Relaxed structures from a DFT study of gaseous SbF; name: antimony monofluoride

They can include metastable forms and fragments. An ion may have rearranged or come apart. Learned potentials proposed many of the starting structures.

The neutral form of SbF (1 F and 1 Sb atoms, triplet), relaxed in ωB97X-D3(BJ):
2
pbc="F F F"
Sb 0.897 0.259 -0.228
F -0.897 -0.259 0.228

The cation of SbF (1 F and 1 Sb atoms, charge +1, doublet), relaxed in ωB97X-D3(BJ):
2
pbc="F F F"
Sb 0.87 0.23 -0.212
F -0.87 -0.23 0.212

The anion of SbF (1 F and 1 Sb atoms, charge -1, doublet), relaxed in ωB97X-D3(BJ):
2
pbc="F F F"
Sb 0.933 0.274 -0.256
F -0.933 -0.274 0.256
